Relaxed structures: monolayer ZrS3 on Tl(0001)

The learned potential PET-MAD placed the sheet on the contact. DFT then relaxed the sheet and the contact's outer planes.

The sheet on a slab of the contact (S48Tl56Zr16), relaxed in r2SCAN+rVV10:
120
Lattice="-10.9039 -5.1548 0 7.2693 -10.3096 0 0 0 31.4482" pbc="T T F"
Tl -3.375 -13.378 7.253
Tl 2.077 -10.8 7.253
Tl -1.298 -10.432 7.253
Tl -4.673 -10.064 7.253
Tl 4.154 -7.855 7.253
Tl 0.779 -7.487 7.253
Tl -2.596 -7.118 7.253
Tl -5.971 -6.75 7.253
Tl -9.346 -6.382 7.253
Tl 2.856 -4.541 7.253
Tl -0.519 -4.173 7.253
Tl -3.894 -3.805 7.253
Tl -7.269 -3.436 7.253
Tl -1.817 -0.859 7.253
Tl -1.558 -12.519 9.959
Tl -4.933 -12.151 9.959
Tl 3.894 -9.941 9.959
Tl 0.519 -9.573 9.959
Tl -2.856 -9.205 9.959
Tl -6.231 -8.837 9.959
Tl 2.596 -6.628 9.959
Tl -0.779 -6.259 9.959
Tl -4.154 -5.891 9.959
Tl -7.529 -5.523 9.959
Tl 1.298 -3.314 9.959
Tl -2.077 -2.946 9.959
Tl -5.452 -2.577 9.959
Tl 0 0 9.959
Tl -3.375 -13.378 12.546
Tl 2.077 -10.8 12.546
Tl -1.298 -10.432 12.546
Tl -4.673 -10.064 12.546
Tl 4.154 -7.855 12.546
Tl 0.779 -7.487 12.546
Tl -2.596 -7.118 12.546
Tl -5.971 -6.75 12.546
Tl -9.346 -6.382 12.546
Tl 2.856 -4.541 12.546
Tl -0.519 -4.173 12.546
Tl -3.894 -3.805 12.546
Tl -7.269 -3.436 12.546
Tl -1.817 -0.859 12.546
Tl -3.637 -15.363 15.332
Tl 1.798 -12.792 15.264
Tl -1.589 -12.399 15.263
Tl -4.972 -12.027 15.262
Tl 3.901 -9.841 15.322
Tl 0.531 -9.473 15.303
Tl -2.842 -9.114 15.288
Tl -6.222 -8.764 15.282
Tl 2.554 -6.514 15.265
Tl -0.816 -6.157 15.273
Tl -4.181 -5.798 15.285
Tl -7.542 -5.423 15.316
Tl 1.301 -3.247 15.277
Tl -2.085 -2.874 15.271
S -3.831 -13.805 18.446
S -0.195 -13.805 18.438
S -3.833 -11.732 18.428
S -0.199 -11.732 18.426
S 3.435 -11.728 18.434
S -7.469 -8.645 18.435
S -3.836 -8.645 18.443
S -0.2 -8.644 18.448
S 3.436 -8.646 18.449
S 3.438 -6.574 18.441
S -3.83 -3.492 18.43
S -0.197 -3.49 18.429
S -0.2 -1.417 18.444
S -7.469 -6.572 18.453
S -3.834 -6.572 18.456
S -0.197 -6.572 18.452
Zr -2.012 -12.765 20.042
Zr 1.62 -12.765 20.04
Zr 5.258 -7.611 20.047
Zr -2.018 -2.456 20.042
Zr 1.614 -2.456 20.047
Zr -5.655 -7.612 20.052
Zr -2.017 -7.611 20.053
Zr 1.621 -7.611 20.051
S -5.651 -10.188 20.916
S -2.016 -10.189 20.914
S 1.618 -10.189 20.914
S 5.253 -10.188 20.914
S -9.285 -5.033 20.915
S -5.65 -5.033 20.916
S -2.016 -5.032 20.916
S 1.619 -5.033 20.916
S -3.83 -12.765 21.898
S -0.197 -12.765 21.895
S -7.471 -7.611 21.902
S -3.835 -7.611 21.904
S -0.198 -7.61 21.904
S 3.439 -7.61 21.901
S -3.834 -2.456 21.896
S -0.202 -2.456 21.899
Zr -3.833 -10.188 22.795
Zr -0.199 -10.188 22.794
Zr 3.436 -10.188 22.793
Zr 7.07 -10.187 22.793
Zr -7.468 -5.032 22.794
Zr -3.834 -5.033 22.795
Zr -0.199 -5.033 22.796
Zr 3.436 -5.033 22.796
S -2.016 -14.306 24.361
S -5.65 -11.224 24.363
S -2.015 -11.225 24.362
S 1.619 -11.225 24.361
S 5.253 -11.223 24.361
S -5.651 -9.153 24.364
S -2.016 -9.154 24.363
S 1.619 -9.153 24.362
S 5.253 -9.152 24.361
S -9.286 -6.068 24.362
S -5.652 -6.067 24.363
S -2.017 -6.067 24.364
S 1.619 -6.068 24.364
S -5.652 -3.996 24.362
S -2.017 -3.996 24.363
S 1.618 -3.997 24.364

The sheet on a slab of the contact (S48Tl70Zr16), relaxed in r2SCAN+rVV10:
134
Lattice="-10.9039 -5.1548 0 7.2693 -10.3096 0 0 0 34.2582" pbc="T T F"
Tl -1.558 -12.519 7.318
Tl -4.933 -12.151 7.318
Tl 3.894 -9.941 7.318
Tl 0.519 -9.573 7.318
Tl -2.856 -9.205 7.318
Tl -6.231 -8.837 7.318
Tl 2.596 -6.628 7.318
Tl -0.779 -6.259 7.318
Tl -4.154 -5.891 7.318
Tl -7.529 -5.523 7.318
Tl 1.298 -3.314 7.318
Tl -2.077 -2.946 7.318
Tl -5.452 -2.577 7.318
Tl 0 0 7.318
Tl -3.375 -13.378 10.045
Tl 2.077 -10.8 10.045
Tl -1.298 -10.432 10.045
Tl -4.673 -10.064 10.045
Tl 4.154 -7.855 10.045
Tl 0.779 -7.487 10.045
Tl -2.596 -7.118 10.045
Tl -5.971 -6.75 10.045
Tl -9.346 -6.382 10.045
Tl 2.856 -4.541 10.045
Tl -0.519 -4.173 10.045
Tl -3.894 -3.805 10.045
Tl -7.269 -3.436 10.045
Tl -1.817 -0.859 10.045
Tl -1.558 -12.519 12.677
Tl -4.933 -12.151 12.677
Tl 3.894 -9.941 12.677
Tl 0.519 -9.573 12.677
Tl -2.856 -9.205 12.677
Tl -6.231 -8.837 12.677
Tl 2.596 -6.628 12.677
Tl -0.779 -6.259 12.677
Tl -4.154 -5.891 12.677
Tl -7.529 -5.523 12.677
Tl 1.298 -3.314 12.677
Tl -2.077 -2.946 12.677
Tl -5.452 -2.577 12.677
Tl 0 0 12.677
Tl -3.375 -13.378 15.325
Tl 2.077 -10.8 15.325
Tl -1.298 -10.432 15.325
Tl -4.673 -10.064 15.325
Tl 4.154 -7.855 15.325
Tl 0.779 -7.487 15.325
Tl -2.596 -7.118 15.325
Tl -5.971 -6.75 15.325
Tl -9.346 -6.382 15.325
Tl 2.856 -4.541 15.325
Tl -0.519 -4.173 15.325
Tl -3.894 -3.805 15.325
Tl -7.269 -3.436 15.325
Tl -1.817 -0.859 15.325
Tl -3.735 -15.311 18.13
Tl 1.696 -12.715 18.052
Tl -1.68 -12.356 18.057
Tl -5.048 -11.999 18.075
Tl 3.797 -9.789 18.103
Tl 0.427 -9.435 18.086
Tl -2.942 -9.082 18.082
Tl -6.32 -8.717 18.073
Tl 2.489 -6.485 18.099
Tl -0.883 -6.104 18.14
Tl 1.2 -3.175 18.061
Tl -2.19 -2.777 18.057
Tl -4.257 -5.74 18.166
Tl -7.633 -5.376 18.159
S -4.515 -12.337 21.212
S -0.88 -12.338 21.201
S 2.754 -12.341 21.189
S -4.508 -9.254 21.185
S -0.875 -9.255 21.193
S 2.759 -9.255 21.202
S 6.393 -9.256 21.21
S -8.147 -7.179 21.199
S -4.512 -7.179 21.21
S -0.878 -7.181 21.218
S 2.756 -7.181 21.22
S -8.145 -4.103 21.211
S -4.508 -4.106 21.208
S -0.873 -4.105 21.197
S 2.761 -4.1 21.186
S -0.88 -2.029 21.188
Zr -2.693 -13.376 22.814
Zr -6.331 -8.221 22.804
Zr -2.697 -8.223 22.81
Zr 0.938 -8.223 22.815
Zr 4.574 -8.222 22.816
Zr -6.326 -3.066 22.809
Zr -2.691 -3.066 22.804
Zr 0.941 -3.066 22.802
S -6.329 -10.797 23.678
S -2.695 -10.798 23.679
S 0.94 -10.799 23.678
S 4.574 -10.8 23.677
S -9.965 -5.644 23.677
S -6.329 -5.644 23.678
S -2.694 -5.644 23.678
S 0.941 -5.643 23.678
S -4.512 -13.376 24.671
S -0.875 -13.376 24.668
S -8.148 -8.221 24.66
S -4.515 -8.222 24.664
S -0.88 -8.222 24.668
S 2.756 -8.222 24.671
S -4.509 -3.066 24.663
S -0.876 -3.066 24.66
Zr -4.513 -10.798 25.559
Zr -0.878 -10.799 25.56
Zr 2.757 -10.799 25.559
Zr -8.147 -5.644 25.557
Zr -4.512 -5.643 25.557
Zr -0.877 -5.643 25.557
Zr 2.757 -5.643 25.558
Zr -0.878 -0.489 25.558
S -2.694 -14.919 27.124
S -2.695 -11.834 27.126
S 0.94 -11.835 27.125
S -6.33 -9.76 27.124
S -2.695 -9.761 27.125
S 0.94 -9.763 27.125
S 4.575 -9.764 27.125
S -6.33 -6.68 27.122
S -2.695 -6.678 27.123
S 0.939 -6.677 27.125
S 4.574 -6.678 27.126
S -6.329 -4.608 27.123
S -2.694 -4.606 27.122
S 0.94 -4.605 27.123
S -2.694 -1.527 27.124
S 0.94 -1.526 27.122
